Relaxed structures: In0.5625Al0.4375As/In0.3125Ga0.6875Sb on AlAs0.25Sb0.75(110)

Each layer is strained to the substrate's lattice, and an alloy is one quasirandom cell.

Bulk In0.5625Al0.4375As, strained in its (110) plane (7 Al, 16 As and 9 In atoms), relaxed in r2SCAN+rVV10:
32
Lattice="8.5419 0 0 0 12.08 0 0 0 8.2116" pbc="T T T"
As 2.243 4.545 0.92
As 6.393 10.496 0.923
In 4.303 0.027 0.991
In 8.501 0.042 0.988
As 6.291 4.435 1.025
Al 4.302 5.967 0.993
In 8.506 5.967 0.987
As 2.138 10.613 1.029
As 8.43 1.644 3.079
In 2.186 3.023 3.093
Al 6.357 3.024 3.094
As 4.274 7.337 3.081
As 0.006 7.539 3.088
In 2.196 9.015 3.104
In 6.354 9.008 3.103
As 4.387 1.503 3.174
As 6.302 4.458 5.133
As 2.248 10.706 5.134
Al 4.303 0.04 5.169
In 8.506 0.037 5.168
As 2.236 4.569 5.239
Al 4.303 5.971 5.164
In 8.507 5.965 5.168
As 6.289 10.589 5.241
As 4.273 1.617 7.09
As 0.002 1.756 7.182
Al 2.185 3.045 7.169
Al 6.36 3.033 7.17
As 4.387 7.452 7.183
As 8.434 7.655 7.171
In 2.19 9.017 7.164
Al 6.359 9.023 7.166

Bulk In0.3125Ga0.6875Sb, strained in its (110) plane (11 Ga, 5 In and 16 Sb atoms), relaxed in r2SCAN+rVV10:
32
Lattice="8.5419 0 0 0 12.08 0 0 0 9.0281" pbc="T T T"
Sb 2.138 10.462 1.022
In 4.311 0.045 1.135
In 8.5 0.032 1.138
Sb 6.386 4.502 1.118
Ga 4.3 6.067 1.129
Ga 8.505 6.059 1.128
Sb 6.4 10.348 1.139
Sb 2.147 4.603 1.223
Sb 0.004 1.647 3.387
Ga 2.161 3.118 3.406
Ga 6.386 3.114 3.403
Sb 4.359 7.425 3.385
Sb 8.447 7.449 3.394
In 2.146 9.045 3.403
Ga 6.387 9.013 3.401
Sb 4.273 1.556 3.483
Ga 4.318 0.012 5.641
In 8.51 0.033 5.637
Sb 2.135 4.63 5.554
Ga 4.303 6.067 5.641
Ga 8.507 6.072 5.64
Sb 6.331 10.432 5.628
Sb 6.406 4.529 5.654
Sb 2.223 10.547 5.742
Sb 4.373 1.498 7.803
Sb 8.442 1.59 7.902
In 2.162 3.131 7.888
Ga 6.38 3.126 7.885
Sb 0 7.494 7.884
Sb 4.272 7.469 7.897
Ga 2.152 9.003 7.877
Ga 6.391 9.002 7.882

A superlattice of the two layers (14 Al, 32 As, 22 Ga, 28 In and 32 Sb atoms), relaxed in r2SCAN:
128
Lattice="8.5419 0 0 0 12.08 0 0 0 34.4794" pbc="T T T"
As 6.401 10.395 0.931
As 2.141 10.467 0.94
In 8.503 5.954 0.993
In 4.305 11.966 1.02
As 6.291 4.446 1.079
As 2.238 4.59 1.065
Al 4.296 5.931 1.112
In 8.507 11.964 1.054
As 8.436 1.56 3.088
In 2.187 2.934 3.122
Al 6.36 2.941 3.088
As 0.004 7.49 3.116
In 2.197 8.942 3.079
In 6.359 8.939 3.13
As 4.387 1.418 3.17
As 4.283 7.3 3.165
As 6.304 4.377 5.132
As 2.248 10.644 5.109
Al 4.307 5.891 5.206
In 8.51 5.885 5.18
Al 4.304 12.058 5.183
In 8.509 12.057 5.193
As 2.24 4.491 5.264
As 6.292 10.533 5.259
As 4.274 1.552 7.108
In 2.189 8.947 7.143
As 0.006 1.693 7.203
Al 2.186 2.98 7.197
Al 6.365 2.965 7.176
As 4.39 7.384 7.207
As 8.436 7.576 7.191
Al 6.363 8.952 7.179
As 6.396 10.425 9.149
As 6.294 4.371 9.237
As 2.246 4.48 9.157
Al 4.305 5.9 9.223
In 8.51 5.908 9.245
As 2.138 10.542 9.226
In 4.304 12.035 9.217
In 8.501 12.051 9.21
As 8.432 1.569 11.303
In 2.189 2.944 11.318
Al 6.36 2.949 11.292
As 4.275 7.281 11.296
In 6.359 8.943 11.334
In 2.198 8.953 11.309
As 4.393 1.422 11.409
As 0.01 7.475 11.364
As 6.304 4.414 13.301
As 2.241 4.512 13.45
Al 4.302 5.904 13.365
As 2.248 10.626 13.354
Al 4.306 12.035 13.412
In 8.513 12.026 13.382
In 8.512 5.895 13.453
As 6.302 10.51 13.489
As 4.28 1.591 15.289
As 8.538 1.722 15.336
Al 6.373 2.97 15.296
As 4.377 7.416 15.347
Al 2.175 2.976 15.354
In 2.173 8.923 15.376
Al 6.371 8.91 15.39
As 8.441 7.528 15.517
Ga 4.306 6.082 17.444
In 4.315 0.188 17.511
In 8.481 0.19 17.459
Sb 6.389 4.492 17.519
Sb 2.145 4.572 17.513
Ga 8.498 6.082 17.529
Sb 6.392 10.451 17.556
Sb 2.13 10.616 17.565
Sb 4.35 7.472 19.716
Sb 8.54 1.727 19.779
Ga 2.158 3.211 19.785
Ga 6.385 3.199 19.849
Sb 8.446 7.496 19.787
Ga 6.383 9.078 19.798
Sb 4.274 1.645 19.896
In 2.14 9.108 19.875
Sb 2.129 4.708 21.944
Ga 4.32 0.07 22.034
In 8.504 0.093 22.018
Ga 4.295 6.154 22.011
Ga 8.505 6.155 22.048
Sb 6.328 10.48 22.036
Sb 6.4 4.62 22.085
Sb 2.223 10.612 22.201
Sb 4.376 1.563 24.195
Sb 8.435 1.654 24.292
In 2.161 3.192 24.274
Ga 6.376 3.199 24.307
Sb 4.267 7.535 24.295
Sb 0 7.569 24.291
Ga 2.152 9.075 24.333
Ga 6.386 9.067 24.298
Ga 8.504 6.116 26.537
Sb 2.136 10.534 26.503
In 4.309 0.12 26.56
In 8.493 0.105 26.57
Sb 6.383 4.568 26.577
Sb 2.147 4.663 26.644
Ga 4.297 6.134 26.561
Sb 6.395 10.418 26.578
Sb 0.004 1.72 28.826
Ga 2.159 3.2 28.843
Sb 4.355 7.485 28.832
Sb 8.443 7.509 28.788
Ga 6.384 9.075 28.838
Sb 4.272 1.642 28.899
Ga 6.388 3.192 28.879
In 2.141 9.111 28.883
Ga 4.319 0.093 31.039
Sb 2.134 4.694 31.005
Ga 8.499 6.136 31.02
In 8.508 0.123 31.09
Ga 4.306 6.14 31.099
Sb 6.327 10.51 31.058
Sb 6.402 4.579 31.16
Sb 2.229 10.627 31.216
Sb 4.372 1.516 33.241
Sb 0.004 7.619 33.2
In 2.182 3.183 33.344
Ga 6.372 9.091 33.322
Sb 8.447 1.642 33.392
Ga 6.361 3.178 33.432
Sb 4.277 7.503 33.385
Ga 2.178 9.105 33.38
